Relaxed structures from a DFT study of a Si vacancy near the interface of pseudomorphic Si0.75Ge0.25 on Si(001)

They can include metastable forms and reference structures, such as a clean host or a free molecule. Learned potentials proposed many of the starting structures, and made any amorphous part.

A periodic cell (Ge30Si209, charge -1, net moment 1 μB), relaxed in HSE06:
239
Lattice="12.174 0 0 0 12.174 0 0 0 32.9198" pbc="T T T"
Si 7.911 0.593 0.694
Si 11.556 1.853 0.708
Si 3.028 3.035 0.719
Si 6.676 4.286 0.696
Ge 10.338 5.473 0.733
Si 1.815 6.692 0.714
Si 5.464 7.925 0.696
Ge 9.122 9.119 0.725
Ge 0.619 10.305 0.712
Si 4.26 11.563 0.722
Si 6.106 6.119 2.05
Ge 12.168 0.024 2.113
Si 3.649 1.216 2.086
Ge 7.307 2.439 2.091
Si 10.966 3.63 2.127
Si 2.388 4.859 2.061
Si 1.223 8.477 2.136
Si 4.844 9.725 2.083
Si 8.473 10.966 2.089
Si 9.742 7.298 2.155
Ge 4.234 5.535 3.413
Si 6.671 10.315 3.437
Si 1.854 0.616 3.483
Si 5.461 1.794 3.464
Si 9.159 3.02 3.499
Si 0.601 4.278 3.483
Si 7.895 6.687 3.469
Si 11.574 7.89 3.513
Si 3.038 9.146 3.488
Ge 10.283 11.566 3.532
Ge 4.84 3.666 4.828
Si 7.288 8.503 4.81
Si 2.482 10.997 4.847
Si 6.101 12.135 4.791
Si 9.694 1.246 4.939
Ge 1.202 2.433 4.898
Ge 8.494 4.838 4.899
Si 12.162 6.064 4.895
Si 3.604 7.33 4.864
Si 10.974 9.714 4.866
Si 7.823 0.637 6.236
Ge 5.474 7.884 6.243
Ge 9.124 9.085 6.233
Ge 0.642 10.385 6.248
Si 4.305 11.653 6.201
Si 11.524 1.823 6.306
Si 3.06 3.047 6.28
Si 6.635 4.183 6.297
Si 10.348 5.44 6.285
Si 1.82 6.67 6.253
Si 4.095 1.39 7.588
Si 2.4 4.842 7.642
Si 6.038 6.012 7.643
Si 9.699 7.24 7.641
Si 1.227 8.503 7.6
Ge 4.932 9.832 7.621
Ge 8.559 11.005 7.637
Si 0.147 0.084 7.676
Si 6.805 2.242 7.65
Si 10.801 3.594 7.679
Si 2.113 0.721 8.959
Si 8.833 2.938 8.977
Si 0.539 4.227 9
Si 4.263 5.309 9.038
Si 7.859 6.662 8.988
Ge 11.553 7.918 9.008
Ge 3.047 9.142 9.008
Si 10.447 11.622 9.021
Si 6.699 10.535 9.075
Ge 6.052 0.431 10.261
Si 8.417 4.823 10.349
Si 9.683 1.218 10.369
Si 1.301 2.452 10.351
Si 4.923 3.433 10.378
Si 0.015 6.062 10.381
Ge 3.68 7.217 10.399
Ge 7.291 8.575 10.362
Si 10.968 9.785 10.406
Si 2.452 11.025 10.364
Ge 11.593 1.799 11.701
Ge 10.291 5.487 11.708
Si 0.643 10.373 11.738
Ge 4.31 11.632 11.73
Si 7.912 0.612 11.791
Si 3.069 3.068 11.775
Si 6.644 4.239 11.77
Si 1.811 6.667 11.784
Si 5.504 7.876 11.796
Si 9.137 9.176 11.768
Si 7.342 2.453 13.135
Si 9.688 7.335 13.115
Si 1.252 8.54 13.097
Si 0.006 12.142 13.144
Si 3.603 1.238 13.152
Ge 10.965 3.655 13.159
Si 2.454 4.873 13.158
Si 6.094 6.065 13.164
Ge 4.891 9.736 13.165
Si 8.523 10.974 13.157
Si 1.819 0.576 14.514
Ge 5.478 1.836 14.522
Si 9.105 3.079 14.54
Si 0.649 4.265 14.518
Si 4.264 5.491 14.535
Si 7.907 6.708 14.525
Ge 11.555 7.954 14.479
Si 3.027 9.119 14.536
Si 10.353 11.557 14.508
Si 6.735 10.354 14.556
Ge 9.723 1.222 15.908
Ge 1.228 2.422 15.916
Si 4.875 3.687 15.921
Si 8.521 4.897 15.906
Ge 0.017 6.086 15.918
Si 3.658 7.31 15.904
Si 7.317 8.525 15.908
Si 10.948 9.772 15.912
Si 2.425 10.944 15.895
Si 6.083 12.156 15.921
Si 7.879 0.598 17.301
Si 11.558 1.832 17.317
Si 3.077 3.058 17.297
Si 6.702 4.281 17.274
Si 10.328 5.477 17.294
Si 1.863 6.71 17.302
Si 5.484 7.923 17.265
Si 9.134 9.135 17.276
Si 0.605 10.356 17.273
Si 4.249 11.557 17.266
Si 3.66 1.215 18.639
Si 7.298 2.446 18.64
Si 6.087 6.101 18.64
Si 9.74 7.313 18.646
Si 1.221 8.535 18.644
Si 4.866 9.741 18.637
Si 8.516 10.952 18.65
Si 10.947 3.66 18.659
Si 2.443 4.875 18.656
Si 0 12.172 18.652
Si 1.83 0.613 20.004
Si 5.479 1.829 20.007
Si 9.121 3.045 20.011
Si 0.608 4.269 20.009
Si 4.268 5.486 20.012
Si 7.911 6.706 20.006
Si 11.569 7.917 20.004
Si 3.045 9.138 20.007
Si 6.689 10.346 20.007
Si 10.345 11.564 20.008
Si 6.088 0.002 21.367
Si 9.735 1.218 21.369
Si 1.216 2.439 21.365
Si 4.869 3.655 21.369
Si 8.516 4.875 21.367
Si 0 6.093 21.37
Si 3.651 7.31 21.37
Si 7.299 8.525 21.372
Si 10.955 9.74 21.369
Si 2.437 10.963 21.369
Si 7.912 0.608 22.731
Si 11.563 1.829 22.726
Si 3.04 3.048 22.728
Si 6.694 4.263 22.731
Si 10.345 5.481 22.727
Si 1.825 6.701 22.731
Si 5.475 7.916 22.733
Si 9.128 9.132 22.731
Si 0.608 10.352 22.728
Si 4.261 11.571 22.73
Si 12.17 0.003 24.09
Si 3.649 1.222 24.09
Si 7.302 2.435 24.09
Si 10.953 3.655 24.089
Si 2.431 4.872 24.09
Si 6.083 6.088 24.093
Si 9.735 7.305 24.091
Si 1.214 8.527 24.091
Si 4.867 9.744 24.091
Si 8.52 10.958 24.094
Si 1.822 0.613 25.45
Si 5.475 1.827 25.451
Si 9.128 3.043 25.451
Si 0.605 4.263 25.451
Si 4.257 5.478 25.452
Si 7.91 6.695 25.453
Si 11.561 7.915 25.451
Si 3.04 9.135 25.451
Si 6.692 10.349 25.453
Si 10.345 11.569 25.454
Si 6.081 0.001 26.814
Si 9.736 1.221 26.817
Si 1.213 2.438 26.814
Si 4.864 3.651 26.812
Si 8.515 4.866 26.813
Si 12.168 6.088 26.813
Si 3.647 7.306 26.809
Si 7.301 8.522 26.812
Si 10.953 9.741 26.814
Si 2.431 10.961 26.812
Si 7.906 0.611 28.175
Si 11.563 1.83 28.179
Si 3.04 3.043 28.175
Si 6.688 4.257 28.175
Si 10.341 5.474 28.173
Si 1.823 6.697 28.171
Si 5.474 7.91 28.169
Si 9.126 9.134 28.174
Si 0.607 10.35 28.172
Si 4.254 11.568 28.177
Si -0.001 0 29.535
Si 3.646 1.22 29.542
Si 7.293 2.432 29.541
Si 10.951 3.654 29.544
Si 2.429 4.871 29.533
Si 6.073 6.083 29.533
Si 9.728 7.301 29.527
Si 1.217 8.524 29.532
Si 4.867 9.735 29.529
Si 8.518 10.962 29.537
Si 1.821 0.608 30.904
Si 5.468 1.827 30.91
Si 9.12 3.039 30.9
Si 0.609 4.265 30.901
Si 4.248 5.477 30.902
Si 7.898 6.695 30.887
Si 11.558 7.907 30.878
Si 3.047 9.125 30.895
Si 6.688 10.351 30.892
Si 10.348 11.571 30.896
Si 8.491 4.867 32.246
Si 7.273 8.517 32.243
Si 10.951 9.727 32.228
Si 9.738 1.217 32.268
Si 1.211 2.437 32.265
Si 4.85 3.654 32.272
Si 0.008 6.101 32.252
Si 3.639 7.3 32.269
Si 2.463 10.957 32.252
Si 6.08 12.169 32.267

A periodic cell (Ge60Si419, charge +2), relaxed in HSE06:
479
Lattice="12.174 12.174 0 -12.174 12.174 0 0 0 32.9198" pbc="T T T"
Si -0.609 1.855 0.689
Ge -1.825 5.471 0.716
Si 1.829 6.684 0.706
Si -6.706 7.92 0.701
Si 5.469 7.927 0.704
Ge -3.052 9.129 0.709
Ge 9.116 9.126 0.721
Ge 0.626 10.305 0.692
Si -7.905 11.559 0.707
Si 4.269 11.564 0.716
Si -4.259 12.767 0.679
Si 7.914 12.77 0.687
Si -0.614 14.025 0.692
Si -9.138 15.205 0.703
Si 3.037 15.202 0.711
Si -5.495 16.461 0.682
Si 6.679 16.458 0.688
Ge -1.834 17.644 0.713
Si 1.83 18.854 0.708
Ge 0.631 22.476 0.687
Si 6.109 6.108 2.049
Ge 0.007 0.02 2.08
Si -1.201 3.625 2.111
Si 2.406 4.847 2.054
Si -6.07 6.107 2.051
Si -2.421 7.306 2.121
Si 1.232 8.476 2.109
Si -7.321 9.733 2.079
Si 4.858 9.737 2.087
Si -3.703 10.975 2.081
Si 8.469 10.975 2.088
Ge 0.011 12.201 2.091
Si -8.516 13.386 2.066
Si 3.66 13.388 2.081
Ge -4.863 14.614 2.07
Ge 7.309 14.614 2.082
Si -1.206 15.804 2.106
Si 2.403 17.02 2.06
Si -2.427 19.468 2.13
Si 1.226 20.649 2.107
Ge 4.247 5.504 3.428
Si -4.264 6.706 3.433
Si -5.505 10.341 3.448
Si -6.706 13.966 3.444
Ge 4.247 17.666 3.437
Si -3.01 3.029 3.478
Si 0.612 4.28 3.465
Si -0.591 7.89 3.477
Si 3.041 9.135 3.465
Si 6.67 10.35 3.464
Ge -1.877 11.56 3.504
Ge 10.306 11.567 3.499
Si -10.304 12.78 3.458
Si 1.865 12.78 3.47
Si 5.469 13.967 3.465
Si -3.018 15.193 3.478
Si 0.599 16.444 3.462
Si -4.275 18.871 3.452
Si -0.594 20.061 3.479
Si 3.042 21.301 3.464
Si 3.611 7.318 4.841
Si -4.881 8.513 4.785
Si 7.296 8.513 4.792
Si -1.196 9.704 4.832
Si -9.727 10.97 4.815
Si 2.472 10.971 4.825
Si -6.087 12.172 4.814
Si 6.091 12.174 4.843
Si 3.604 19.487 4.841
Si -1.204 21.878 4.825
Ge 1.203 2.412 4.869
Ge -3.644 4.878 4.854
Si 0.004 6.076 4.863
Si -2.451 13.426 4.903
Si 9.719 13.417 4.894
Ge 1.211 14.606 4.871
Ge -7.301 15.797 4.854
Ge 4.867 15.798 4.88
Ge -3.639 17.026 4.873
Si 0.001 18.245 4.856
Si 1.825 6.682 6.225
Ge -6.695 7.875 6.199
Ge 5.48 7.88 6.206
Ge -3.039 9.066 6.197
Ge 0.627 10.364 6.225
Si -7.893 11.59 6.188
Si 4.265 11.612 6.204
Si -4.305 12.777 6.227
Si 7.888 12.82 6.229
Si 1.816 18.848 6.228
Ge -3.038 21.252 6.207
Ge 0.618 22.534 6.226
Si -0.643 1.831 6.282
Si 3.053 3.075 6.289
Si -1.795 5.465 6.254
Si -0.638 13.991 6.281
Si 3.029 15.217 6.292
Si -5.504 16.399 6.3
Si 6.706 16.428 6.267
Si -1.794 17.635 6.264
Si -8.639 13.347 7.53
Si -0.001 0.027 7.63
Si -1.224 3.656 7.645
Si 2.418 4.878 7.634
Si -2.455 7.247 7.624
Si 1.212 8.491 7.586
Ge -7.295 9.775 7.602
Ge 4.892 9.782 7.603
Ge -3.621 10.962 7.615
Ge 8.548 10.981 7.613
Si 0.009 12.195 7.649
Si 3.66 13.393 7.624
Si -4.817 14.587 7.613
Si 7.301 14.618 7.625
Si -1.22 15.817 7.635
Si 2.42 17.044 7.626
Si -6.086 18.225 7.635
Si 6.072 18.227 7.628
Si -2.45 19.422 7.624
Si 1.205 20.664 7.584
Si 0.604 4.27 9.007
Si 4.29 5.361 8.972
Si -4.291 6.695 8.973
Ge -0.62 7.917 9.005
Ge 3.024 9.104 9
Si 6.72 10.36 9.008
Si -5.498 10.473 8.983
Si -1.79 11.575 9.027
Si 10.381 11.588 9.038
Si -10.345 12.806 9.03
Si 1.845 12.785 8.994
Si 5.477 14.03 8.984
Si -3.051 15.196 9.035
Si 9.114 15.228 9.002
Si 0.608 16.429 9.014
Si 4.254 17.615 8.992
Si -4.264 18.823 8.982
Ge -0.62 20.089 9.011
Ge 3 21.314 9
Ge -6.117 12.447 10.262
Si 1.239 2.465 10.369
Si -3.704 4.879 10.356
Si 0.021 6.079 10.389
Ge 3.679 7.213 10.427
Ge 7.323 8.506 10.382
Ge -4.882 8.58 10.377
Si -1.217 9.764 10.415
Si -9.802 10.976 10.381
Si 2.389 10.96 10.379
Ge 6.12 12.205 10.382
Si -2.423 13.381 10.38
Si 9.725 13.405 10.371
Si 1.263 14.614 10.362
Si -7.284 15.771 10.431
Si 4.865 15.82 10.385
Si -3.68 17.027 10.364
Si 0.029 18.247 10.39
Ge 3.655 19.441 10.41
Si -1.22 21.941 10.417
Ge -1.863 5.52 11.738
Ge -7.949 11.648 11.716
Ge -1.845 17.685 11.749
Ge -0.594 1.801 11.758
Si 1.808 6.66 11.796
Si -6.679 7.894 11.787
Si 5.511 7.863 11.799
Si -3.042 9.182 11.775
Si 9.14 9.167 11.788
Si 0.613 10.336 11.771
Ge 4.225 11.575 11.766
Si 7.951 12.81 11.794
Si -4.246 12.854 11.753
Ge -0.568 13.971 11.759
Si -9.132 15.198 11.764
Si 3.048 15.229 11.764
Si -5.46 16.411 11.763
Si 6.683 16.444 11.754
Si 1.809 18.847 11.8
Si 0.602 22.518 11.782
Si -2.486 7.352 13.139
Si 1.244 8.522 13.127
Si -3.672 10.992 13.127
Si 7.32 14.639 13.127
Si -2.474 19.518 13.147
Si 1.239 20.7 13.127
Ge -1.224 3.67 13.182
Si 2.46 4.868 13.154
Si -6.079 6.077 13.157
Ge -7.277 9.747 13.156
Ge 4.88 9.709 13.189
Si 8.529 10.978 13.158
Si 0.016 12.128 13.167
Si -8.571 13.415 13.176
Si 3.611 13.414 13.151
Si -4.838 14.634 13.156
Ge -1.211 15.834 13.187
Si 2.451 17.039 13.153
Si -6.083 18.235 13.167
Si 0.006 24.311 13.171
Si 0.65 4.252 14.523
Si 4.268 5.474 14.536
Si -4.271 6.712 14.528
Ge -0.623 7.95 14.507
Si -5.442 10.377 14.549
Si -1.835 11.573 14.501
Si 10.35 11.559 14.526
Si -10.359 12.745 14.536
Si 1.831 12.746 14.524
Ge -6.696 14.01 14.539
Ge 5.476 14.009 14.528
Si 9.087 15.254 14.544
Si 0.656 16.435 14.531
Si 4.265 17.663 14.525
Si -4.261 18.872 14.533
Ge -0.617 20.123 14.52
Si 3.022 21.307 14.535
Si 3.02 9.102 14.556
Si 6.734 10.358 14.555
Si -3.067 15.254 14.56
Ge 1.228 2.421 15.93
Si -3.664 4.897 15.909
Ge 0.022 6.077 15.926
Si 3.659 7.296 15.913
Si -4.862 8.532 15.901
Si 7.312 8.523 15.906
Si -1.24 9.782 15.911
Si -9.744 10.944 15.911
Si 2.432 10.941 15.904
Si -6.09 12.158 15.934
Si 6.083 12.154 15.924
Ge -2.452 13.396 15.921
Ge 9.714 13.4 15.915
Ge 1.234 14.591 15.924
Si -7.3 15.858 15.936
Si 4.874 15.864 15.921
Si -3.658 17.069 15.921
Ge 0.023 18.249 15.936
Si 3.666 19.488 15.893
Si -1.23 21.95 15.931
Si -0.622 1.831 17.322
Si -1.849 5.468 17.293
Si 1.864 6.703 17.31
Si -6.69 7.928 17.263
Si 5.486 7.919 17.269
Si -3.046 9.137 17.275
Si 9.129 9.13 17.282
Si 0.599 10.364 17.269
Si -7.923 11.558 17.279
Si 4.252 11.556 17.273
Si -4.294 12.772 17.313
Si 7.876 12.771 17.308
Si -0.612 14.004 17.322
Si -9.098 15.231 17.31
Si 3.081 15.233 17.302
Si -5.473 16.453 17.289
Si 6.697 16.455 17.28
Si -1.844 17.645 17.304
Si 1.872 18.89 17.302
Si 0.605 22.534 17.284
Si -6.086 6.104 18.639
Si 6.088 6.101 18.648
Si -2.434 7.311 18.639
Si 1.217 8.537 18.639
Si -7.307 9.739 18.642
Si 4.867 9.738 18.64
Si -8.513 13.389 18.649
Si 3.663 13.389 18.643
Si 7.296 14.619 18.644
Si -2.434 19.483 18.65
Si 1.224 20.709 18.647
Si -0.001 0.001 18.659
Si -1.228 3.658 18.664
Si 2.444 4.873 18.667
Si -3.659 10.95 18.656
Si 8.512 10.949 18.653
Si 0.001 12.173 18.657
Si -4.875 14.619 18.651
Si -1.225 15.83 18.666
Si 2.45 17.052 18.657
Si 0.607 4.268 20.014
Si 4.269 5.486 20.018
Si -4.261 6.705 20.003
Si -0.607 7.916 20
Si -9.129 9.138 20.011
Si 3.042 9.139 20.005
Si -5.484 10.344 20.012
Si 6.689 10.344 20.011
Si -1.829 11.562 20.011
Si 10.343 11.561 20.01
Si -10.345 12.788 20.01
Si 1.833 12.788 20.006
Si -6.694 14.002 20.015
Si 5.48 14.002 20.012
Si -3.05 15.216 20.018
Si 9.12 15.217 20.014
Si 0.613 16.445 20.008
Si 4.271 17.662 20.014
Si -4.261 18.878 20.011
Si -0.604 20.09 20.005
Si 1.216 2.439 21.369
Si -3.657 4.875 21.366
Si 0 6.094 21.369
Si 3.649 7.312 21.37
Si -4.872 8.522 21.372
Si 7.301 8.523 21.375
Si -1.218 9.738 21.368
Si -9.736 10.963 21.371
Si 2.439 10.963 21.368
Si -6.085 12.174 21.371
Si 6.089 12.175 21.369
Si -2.437 13.389 21.372
Si 9.735 13.389 21.37
Si 1.219 14.614 21.365
Si -7.303 15.829 21.374
Si 4.872 15.83 21.37
Si -3.656 17.048 21.37
Si 0.002 18.266 21.37
Si 3.652 19.485 21.371
Si -1.218 21.912 21.369
Si -0.611 1.827 22.727
Si 3.041 3.048 22.73
Si -1.828 5.481 22.726
Si 1.825 6.701 22.73
Si -6.696 7.914 22.733
Si 5.475 7.916 22.732
Si -3.044 9.13 22.73
Si 9.13 9.131 22.731
Si 0.609 10.351 22.726
Si -7.912 11.57 22.732
Si 4.262 11.57 22.73
Si -4.26 12.78 22.733
Si 7.913 12.78 22.732
Si -0.608 14.002 22.725
Si 3.043 15.223 22.728
Si -5.478 16.436 22.733
Si 6.696 16.436 22.731
Si -1.826 17.654 22.727
Si 1.827 18.874 22.731
Si 0.609 22.525 22.728
Si -0.002 0.002 24.089
Si -1.219 3.654 24.087
Si 2.432 4.873 24.089
Si -6.089 6.087 24.091
Si 6.085 6.088 24.091
Si -2.436 7.304 24.089
Si 1.216 8.526 24.089
Si -7.304 9.742 24.09
Si 4.87 9.743 24.09
Si -3.651 10.955 24.093
Si 8.522 10.956 24.093
Si 0 12.177 24.087
Si -8.523 13.395 24.089
Si 3.652 13.396 24.087
Si -4.869 14.607 24.09
Si 7.305 14.608 24.089
Si -1.218 15.827 24.087
Si 2.433 17.046 24.089
Si -2.435 19.478 24.09
Si 1.216 20.699 24.09
Si -3.044 3.042 25.449
Si 0.606 4.263 25.448
Si 4.259 5.479 25.448
Si -4.261 6.693 25.449
Si -0.61 7.914 25.449
Si -9.131 9.133 25.448
Si 3.043 9.135 25.448
Si -10.35 12.786 25.448
Si 1.825 12.786 25.447
Si -6.696 14 25.448
Si 5.478 14 25.448
Si -3.043 15.216 25.449
Si 0.608 16.437 25.448
Si 4.259 17.652 25.449
Si -4.261 18.869 25.45
Si -0.61 20.088 25.45
Si -5.479 10.347 25.451
Si 6.695 10.348 25.451
Si -1.824 11.567 25.451
Si 10.348 11.567 25.452
Si 1.216 2.438 26.809
Si -3.656 4.865 26.809
Si -0.003 6.088 26.81
Si 3.65 7.307 26.804
Si -4.868 8.519 26.808
Si 7.305 8.521 26.809
Si -1.217 9.74 26.81
Si -9.74 10.96 26.807
Si 2.435 10.961 26.807
Si -6.09 12.173 26.808
Si 6.084 12.174 26.809
Si -2.434 13.393 26.812
Si 9.739 13.393 26.813
Si 1.217 14.612 26.809
Si -7.306 15.826 26.806
Si 4.868 15.825 26.807
Si -3.655 17.04 26.808
Si -0.002 18.262 26.81
Si 3.651 19.479 26.805
Si -1.218 21.914 26.81
Si -0.609 1.828 28.173
Si 3.044 3.045 28.167
Si -1.83 5.473 28.168
Si 1.827 6.699 28.166
Si -6.695 7.907 28.163
Si 5.477 7.91 28.163
Si -3.044 9.131 28.169
Si 9.13 9.132 28.17
Si 0.611 10.349 28.167
Si -7.916 11.566 28.169
Si 4.258 11.567 28.171
Si -4.265 12.781 28.167
Si 7.909 12.782 28.17
Si -0.607 14.003 28.172
Si 3.044 15.218 28.169
Si -5.482 16.431 28.169
Si 6.692 16.43 28.17
Si -1.829 17.648 28.168
Si 1.826 18.871 28.167
Si 0.61 22.522 28.167
Si -1.219 3.652 29.536
Si 2.436 4.873 29.524
Si 6.078 6.083 29.524
Si -2.441 7.299 29.524
Si 1.222 8.524 29.527
Si -7.302 9.733 29.519
Si 4.871 9.735 29.522
Si -3.654 10.958 29.529
Si 8.519 10.959 29.531
Si -12.171 12.172 29.528
Si 0.005 12.175 29.526
Si -8.523 13.394 29.53
Si 3.651 13.394 29.533
Si -4.876 14.604 29.53
Si 7.297 14.604 29.533
Si -1.218 15.827 29.536
Si 2.436 17.045 29.526
Si 6.079 18.255 29.527
Si -2.441 19.474 29.523
Si 1.22 20.697 29.527
Si 0.616 4.264 30.887
Si 4.255 5.48 30.895
Si -4.27 6.693 30.883
Si -0.61 7.906 30.874
Si -9.121 9.121 30.884
Si 3.052 9.125 30.889
Si -5.483 10.346 30.883
Si 6.69 10.349 30.887
Si -1.822 11.571 30.881
Si 10.35 11.569 30.887
Si -10.347 12.781 30.89
Si 1.827 12.782 30.894
Si -6.701 13.999 30.898
Si 5.473 13.999 30.901
Si -3.05 15.211 30.888
Si 9.124 15.211 30.892
Si 0.615 16.437 30.891
Si 4.255 17.651 30.896
Si -4.273 18.869 30.88
Si -0.611 20.079 30.876
Si 1.218 2.436 32.248
Si -3.678 4.862 32.239
Si 0.02 6.096 32.242
Si -4.901 8.512 32.238
Si 7.273 8.513 32.239
Si -1.221 9.733 32.215
Si -9.701 10.957 32.233
Si 2.473 10.961 32.241
Si -3.68 17.038 32.231
Si 0.018 18.27 32.245
Si -1.225 21.902 32.221
Si 3.65 7.303 32.265
Si -6.089 12.167 32.252
Si 6.085 12.169 32.258
Si -2.431 13.39 32.254
Si 9.741 13.389 32.258
Si 1.219 14.61 32.255
Si -7.319 15.826 32.257
Si 4.855 15.825 32.263
Si 3.648 19.475 32.262
